Relaxed structures from a DFT study of interstitial O near the interface of amorphous HfO2 on amorphous In3GaZn2O8

They can include metastable forms and reference structures, such as a clean host or a free molecule. Learned potentials proposed many of the starting structures, and made any amorphous part.

A periodic cell (Ga20Hf80In60O321Zn40, charge +1, net moment 1 μB), relaxed in HSE06:
521
Lattice="11 11 0 -11 11 0 0 0 26.6804" pbc="T T T"
O -5.75 14.366 0.057
In 1.711 9.258 0.258
O 4.38 16.734 0.287
In 1.759 20.207 0.266
O 4.39 5.869 0.359
O -5.992 10.99 0.522
O 5.078 11.029 0.521
O -7.459 8.261 0.69
O 3.485 8.33 0.72
Ga 0.832 15.056 0.737
Ga 0.84 4.087 0.761
O -0.482 5.407 0.943
In -1.342 12.787 0.935
O -0.5 16.361 0.918
In -1.379 1.857 0.953
O 0.397 7.807 1.116
Zn -6.002 12.796 1.141
Zn 5.11 12.893 1.098
O 0.495 18.71 1.077
O -3.961 5.307 1.417
Zn -4.09 7.409 1.372
Zn 6.934 7.414 1.446
O -3.591 9.67 1.391
O -3.915 16.354 1.403
O -2.144 7.365 1.547
O 7.448 9.694 1.49
O -2.095 18.377 1.576
In -1.384 9.39 1.774
In -1.385 20.418 1.801
O 0.601 2.595 1.913
O 0.704 10.235 1.891
In 1.929 11.952 1.916
O 0.599 13.57 1.893
O 1.964 16.039 1.941
O 0.698 21.159 1.887
O 1.948 5.085 1.965
In -6.157 9.511 1.982
In 4.852 9.541 1.97
In -9.146 11.916 1.978
In 3.657 6.564 2.133
Zn -5.199 15.102 2.078
In 3.686 17.499 2.066
Zn -3.797 11.399 2.268
In -2.103 5.29 2.358
Ga 0.726 6.474 2.398
Zn 7.231 11.411 2.366
O 3.589 13.161 2.423
In -2.095 16.253 2.372
Ga 0.764 17.424 2.402
O -1.781 11.388 2.454
O 9.256 11.434 2.488
O -7.483 13.118 2.467
O -4.552 13.254 2.455
O 6.468 13.291 2.514
Zn 5.967 15.138 2.46
O -5.599 7.612 2.72
O -1.82 3.228 2.772
O 5.391 7.652 2.765
O -1.824 14.192 2.787
O -7.906 10.379 2.934
O 3.112 10.428 2.93
Zn 3.049 3.828 3.274
O 2.102 7.386 3.264
Zn 3.031 14.817 3.268
O 2.154 18.334 3.251
O 4.643 5.02 3.35
O 4.616 16.039 3.436
O -5.244 10.692 3.546
O 5.761 10.714 3.571
O -0.514 6.003 3.662
In 1.513 9.28 3.693
O -0.484 16.968 3.655
In 1.522 20.207 3.704
O -0.761 9.115 3.878
Zn -6.812 11.82 3.865
Zn 4.206 11.861 3.857
Zn -3.316 13.468 3.933
O -0.741 20.1 3.893
In 0.011 3.352 4.001
Zn 7.79 13.457 3.98
In -0.007 14.35 4.01
O -3.116 5.631 4.241
O 0.664 1.272 4.299
O 0.639 12.287 4.316
O -3.072 16.642 4.261
In -1.089 11.135 4.509
In 9.935 11.119 4.531
In 5.78 6.535 4.622
In -5.243 6.582 4.654
In -1.779 7.406 4.675
O 1.849 14.994 4.747
In -1.768 18.389 4.669
O 1.853 3.998 4.751
O -3.741 8.104 4.865
O 7.268 8.091 4.864
O -3.023 11.684 4.925
O 7.998 11.677 4.936
In -4.383 9.943 5.328
In 6.609 9.917 5.337
O -7.548 12.307 5.52
O 3.446 12.314 5.515
O -1.206 3.667 5.635
O 3.816 6.891 5.654
O -9.174 9.275 5.749
O 1.827 9.299 5.743
O -3.935 14.1 5.68
O 7.056 14.101 5.683
O -1.187 14.691 5.661
O 3.823 17.903 5.676
Ga -2.918 4.661 5.854
Ga -2.901 15.651 5.861
In 2.581 5.262 6.225
In 2.591 16.256 6.216
O -6.276 9.707 6.33
O 4.717 9.701 6.335
In -9.488 12.107 6.258
In 1.503 12.103 6.258
O -4.692 16.509 6.343
O -4.692 5.519 6.352
Ga -7.661 8.461 6.522
Ga 3.332 8.451 6.503
O -0.38 11.016 6.526
O 10.635 11.019 6.532
O -1.12 7.912 6.561
O -1.114 18.906 6.556
Ga -6.757 11.4 6.928
Ga 4.237 11.4 6.917
In -3.385 12.43 6.932
In 7.606 12.426 6.939
Zn -5.501 14.598 6.868
Zn 5.499 14.597 6.881
Zn 0.297 9.16 6.976
Zn 0.297 20.154 6.98
O -3.573 10.366 7.207
O 7.423 10.365 7.21
O -5.444 12.571 7.399
O 5.55 12.569 7.405
O 3.82 4.254 7.489
O -2.194 5.299 7.452
O 0.999 5.494 7.493
O 3.826 15.263 7.499
O -2.206 16.295 7.475
O 1.017 16.497 7.49
In -0.448 3.954 7.668
In -0.431 14.96 7.674
O 0.826 2.234 7.921
Ga -1.869 7.03 7.947
O -8.284 11.275 7.92
O 2.719 11.278 7.923
O 0.832 13.23 7.926
Ga -1.865 18.03 7.944
O -1.95 2.298 8.077
O -1.941 13.299 8.074
Zn -4.656 6.051 8.17
O 2.794 8.094 8.239
Zn -4.641 17.05 8.161
O 2.81 19.1 8.253
In -0.718 11.564 8.564
In 10.277 11.568 8.57
O -3.482 7.547 8.743
O 7.524 7.553 8.742
O -4.681 15.079 8.81
O 6.321 15.083 8.818
O 0.459 9.751 8.869
O 0.454 20.757 8.864
Zn 1.448 6.708 8.981
Zn 1.469 17.708 8.979
In -3.982 9.665 9.089
In 7.021 9.661 9.095
O -0.627 7.01 9.312
Zn -8.88 12.915 9.348
O -0.6 18.008 9.29
Zn -5.586 12.326 9.411
Zn 5.412 12.317 9.416
Zn 2.124 12.911 9.357
In 4.29 4.462 9.531
In -8.404 9.771 9.529
In 2.597 9.772 9.521
In 4.29 15.46 9.546
O -5.997 10.39 9.578
O 5.014 10.384 9.588
O -1.979 10.026 9.743
O 9.019 10.037 9.75
O -3.723 12.242 9.74
In -2.994 14.348 9.745
In -3.004 3.343 9.767
O -0.995 4.226 9.799
O -5.746 6.413 9.842
O 5.254 6.418 9.818
O 7.275 12.247 9.762
O -0.977 15.222 9.794
O 3.975 13.449 9.897
O -7.031 13.452 9.882
O 2.641 5.638 10.251
Ga -0.523 8.79 10.265
O 2.653 16.65 10.26
Ga -0.515 19.789 10.254
O -0.601 1.192 10.521
O -0.589 12.186 10.515
O 1.298 8.014 10.713
O -8.701 11.436 10.739
O 2.304 11.431 10.75
O 1.315 19.035 10.704
Ga -1.23 5.89 10.798
Ga -1.216 16.891 10.775
In -4.009 7.046 10.97
In 6.985 7.05 10.977
In 3.754 7.17 11.112
In 3.771 18.175 11.148
O 1.628 2.95 11.191
O -3.016 5.252 11.196
O -4.364 9.068 11.165
O 6.655 9.078 11.185
O 1.643 13.953 11.194
O -3.009 16.263 11.163
In -2.485 11.571 11.253
In 8.508 11.565 11.277
O -1.852 18.649 11.32
O -1.875 7.645 11.363
O -7.44 9.141 11.548
O 3.554 9.131 11.518
Ga -5.849 10.122 11.534
Ga 5.148 10.114 11.548
In -0.411 3.023 11.573
In -0.4 14.019 11.569
O -2.503 2.693 11.793
Zn -10.267 11.375 11.829
Zn 0.734 11.361 11.835
O -2.496 13.7 11.769
In -7.458 12.914 11.911
In 3.545 12.91 11.926
O 4.023 4.053 12.115
In 2.01 4.768 12.113
O -0.231 9.669 12.09
O 4.043 15.066 12.123
In 2.026 15.773 12.112
O -0.222 20.68 12.078
O -0.152 5.219 12.186
O -5.595 11.883 12.222
O 5.416 11.88 12.245
O -0.133 16.227 12.164
O 5.375 6.745 12.535
O -5.575 6.763 12.573
In 1.286 8.3 12.781
In 1.306 19.322 12.77
Zn -2.952 4.192 12.942
Zn -2.972 15.206 12.9
O -2.942 10.711 13.042
In -1.907 8.785 13.114
O 8.108 10.72 13.109
O -0.183 12.506 13.145
In -1.893 19.773 13.075
O -0.199 1.51 13.152
O 2.548 6.572 13.187
O 2.596 17.6 13.163
Ga 4.955 5.092 13.264
Ga 4.974 16.107 13.275
O 5.18 9.841 13.643
O -8.395 11.999 13.553
O 2.628 12.01 13.586
O -5.795 9.86 13.671
O -4.617 15.12 13.817
O 6.389 15.113 13.838
O -0.312 18.489 13.848
O -0.328 7.477 13.882
O 1.208 3.918 13.963
Zn 5.84 8.037 13.98
Zn -5.121 8.054 14.02
O 1.221 14.931 13.956
O 7.705 7.757 14.107
Hf -4.657 11.442 14.185
Hf 6.328 11.419 14.21
O -3.258 7.867 14.307
Zn 3.353 10.344 14.329
Zn -7.627 10.36 14.31
Hf -0.043 5.574 14.392
O -1.814 15.601 14.411
Hf -0.04 16.579 14.359
O -1.798 4.56 14.471
O 2.203 8.765 14.633
Zn 9.723 11.719 14.648
O 2.21 19.784 14.635
Hf 1.175 2.005 14.655
Zn -1.243 11.736 14.68
Hf 1.167 13.025 14.672
O 4.293 5.308 14.997
O 4.291 16.314 15.006
O -5.799 12.961 15.095
O 5.227 12.95 15.129
Hf 3.095 6.993 15.334
Hf 3.11 18.021 15.332
O 0.454 10.947 15.377
O -10.569 10.967 15.388
O -2.958 11.506 15.396
O 8.008 11.657 15.434
Zn -2.72 17.747 15.581
O -0.571 2.461 15.668
O -6.134 8.008 15.705
O 4.856 7.97 15.676
O -0.577 13.444 15.656
Zn -2.7 6.801 15.751
Hf -5.207 14.938 15.783
Hf 5.767 14.906 15.78
O 1.473 16.933 15.81
O 1.459 5.89 15.857
O 5.789 10.728 16.123
O -5.169 10.8 16.159
O -8.555 13.356 16.202
O 2.443 13.365 16.221
O -1.002 16.977 16.238
O -1.015 5.945 16.308
O -7.898 10.726 16.264
O 3.072 10.698 16.299
O -4.207 5.548 16.401
O -3.541 13.857 16.405
Hf -1.75 14.883 16.422
O -4.069 16.49 16.392
Hf -1.646 3.861 16.477
O 7.48 13.999 16.546
Hf 1.314 9.731 16.671
Hf -9.651 9.764 16.666
Hf -6.698 12.248 16.823
Hf 4.282 12.194 16.822
O 7.639 7.985 17.063
O 2.419 7.825 17.224
Hf 5.795 8.949 17.183
Hf -5.269 9.065 17.215
O 2.419 18.867 17.247
O -3.429 7.99 17.288
Hf -3.253 11.974 17.313
O -6.428 14.449 17.327
O -0.239 8.309 17.414
Hf 7.778 12.051 17.366
O 4.571 14.434 17.358
O -0.246 19.343 17.378
O 0.147 4.157 17.638
O 0.143 15.139 17.573
Hf 0.622 17.456 17.624
Hf 0.707 6.473 17.708
O -1.532 10.68 17.663
O 9.434 10.809 17.719
Hf 2.064 3.345 17.869
Hf 2.022 14.341 17.893
O -1.775 13.119 18.225
O -2.344 15.702 18.2
O -1.757 2.286 18.255
Hf -4.344 6.105 18.281
O -5.099 12.341 18.278
O 5.892 12.283 18.264
O 5.332 7.388 18.429
O -5.84 7.455 18.414
Hf -1.963 8.906 18.435
Hf -3.901 17.05 18.352
Hf -1.986 19.877 18.357
O -2.415 5.05 18.464
O 4.498 9.883 18.537
O -6.573 9.975 18.524
O -3.855 10.116 18.522
O 7.203 10.079 18.511
O -9.716 10.704 18.47
O 1.198 10.662 18.477
O 2.283 5.16 18.72
O 3.317 12.847 18.656
O -7.652 12.918 18.674
O 2.17 16.214 18.699
O 0.913 2.175 19.117
O -2.477 6.356 19.13
O 0.878 13.179 19.119
Hf -0.572 11.664 19.22
Hf -0.488 0.601 19.251
O -4.997 15.81 19.308
Hf -7.475 8.232 19.428
Hf 5.155 13.94 19.436
Hf -5.786 14.03 19.445
Hf -0.927 14.746 19.423
O 5.87 15.779 19.373
Hf 3.716 8.126 19.47
O -0.306 16.908 19.5
O -2.635 18.244 19.492
Hf -0.773 3.692 19.553
O -0.141 5.777 19.592
O 1.648 7.636 19.764
O 1.478 18.77 19.764
Hf 5.897 10.714 20.031
O -0.977 20.545 20.003
O -0.916 8.242 20.121
Hf -5.126 10.769 20.07
Hf 2.441 11.635 20.075
Hf -8.495 11.714 20.102
O -1.85 10.088 20.223
O 6.81 13.393 20.422
O -4.178 13.416 20.46
Hf 1.536 16.807 20.631
O 3.621 17.605 20.649
O -1.124 1.942 20.732
Hf 1.694 5.711 20.691
O 3.748 6.537 20.734
O 4.492 12.045 20.695
O -6.51 12.087 20.72
O -1.187 13.024 20.695
O -2.292 15.55 20.71
O -5.958 9.045 20.85
O 2.735 9.708 20.758
O -8.296 9.754 20.762
O -2.121 4.449 20.851
O 5.101 9.032 20.916
O 0.556 11.086 20.93
O -10.345 11.208 21.014
O 0.492 15.029 21.037
O 0.636 3.919 21.094
O 4.247 14.67 21.137
Hf -1.685 17.379 21.147
Hf -1.542 6.361 21.185
Hf 0.766 8.962 21.225
O -6.662 14.706 21.205
Hf 0.703 20.105 21.227
O 7.311 10.65 21.396
O -3.982 10.732 21.643
O 2.255 12.865 21.701
O -3.022 7.589 21.826
O -8.669 12.908 21.767
Hf 7.476 14.443 21.91
Hf -3.48 14.454 21.943
O 0.123 18.007 21.886
O 0.284 6.832 21.987
Hf 0.356 2.112 22.144
Hf 0.285 13.169 22.092
O -2.947 18.642 22.098
Hf 4.415 16.487 22.2
O -4.551 5.172 22.334
Hf 4.478 5.482 22.34
Hf -2.707 9.518 22.424
O -4.507 16.188 22.412
O 2.282 16.646 22.519
O 2.381 5.571 22.61
Hf -7.063 9.138 22.596
Hf 3.947 9.142 22.625
Hf 4.132 13.141 22.635
Hf 8.229 9.554 22.681
Hf -6.814 13.147 22.698
O 2.031 8.506 22.817
O -0.68 9.309 22.758
O 2 19.557 22.818
O -0.755 20.428 22.812
O -2.029 5.522 23.097
O -6.797 11.033 23.122
O 4.221 11.045 23.113
O -2.062 16.417 23.072
O -6.133 7.366 23.232
O -4.753 13.334 23.22
O 6.19 13.338 23.201
O -2.029 13.624 23.207
O -2.128 2.676 23.263
O 4.888 7.403 23.299
O 4.056 15.047 23.605
Hf -3.703 6.606 23.729
O 0.593 11.684 23.682
O -6.845 15.01 23.737
O 0.651 0.668 23.759
O 0.458 14.267 23.806
Hf -3.684 17.602 23.803
Hf 1.374 17.864 23.824
O 0.429 3.235 23.85
Hf 1.403 6.818 23.859
O -3.535 8.625 24.102
O -2.321 10.884 24.106
O 8.649 10.956 24.244
O 7.351 8.658 24.29
O 3.216 12.835 24.543
Hf -1.258 15.226 24.534
Hf -1.281 4.236 24.556
Hf -0.466 10.211 24.632
Hf -3.387 12.639 24.586
O -7.742 12.812 24.613
Hf 7.528 12.73 24.66
Hf -0.469 21.262 24.724
O -7.215 9.165 24.82
O 3.78 9.223 24.845
O -5.191 5.789 24.94
O -4.837 11.182 24.935
O 6.158 11.194 24.924
O -0.027 16.909 24.928
O 5.798 5.826 25.009
O 0 5.877 24.964
O 2.848 17.286 25.012
O 2.891 6.288 25.075
O 0.64 8.485 25.218
Hf 1.175 12.883 25.244
O 0.611 19.513 25.235
Hf 1.198 1.909 25.302
Hf -6.858 11.08 25.268
Hf 4.155 11.139 25.268
O -2.97 14.478 25.389
O -2.943 3.512 25.492
O -2.561 6.227 25.47
O -2.545 17.207 25.488
Hf -6.466 7.356 25.556
Hf 4.546 7.434 25.619
Hf 3.861 15.296 25.575
Hf 3.882 4.399 25.683
Hf -3.637 9.856 25.983
Hf 7.326 9.932 26.096
O -0.15 0.603 26.213
O -0.395 3.153 26.22
O -1.657 9.142 26.173
O -0.115 11.527 26.151
O -0.406 14.096 26.183
O -1.671 20.166 26.232
O 2.185 3.534 26.29
Zn -4.22 4.717 26.285
O 5.297 14.142 26.334
O 2.166 14.498 26.263
Zn -4.094 15.763 26.261
Hf -0.96 7.098 26.353
O -4.855 8.252 26.407
Hf -0.936 18.11 26.383
O -8.624 11.259 26.503
O 2.408 11.313 26.499
O -2.963 11.925 26.524
O 6.091 8.332 26.57
O 7.961 11.982 26.614
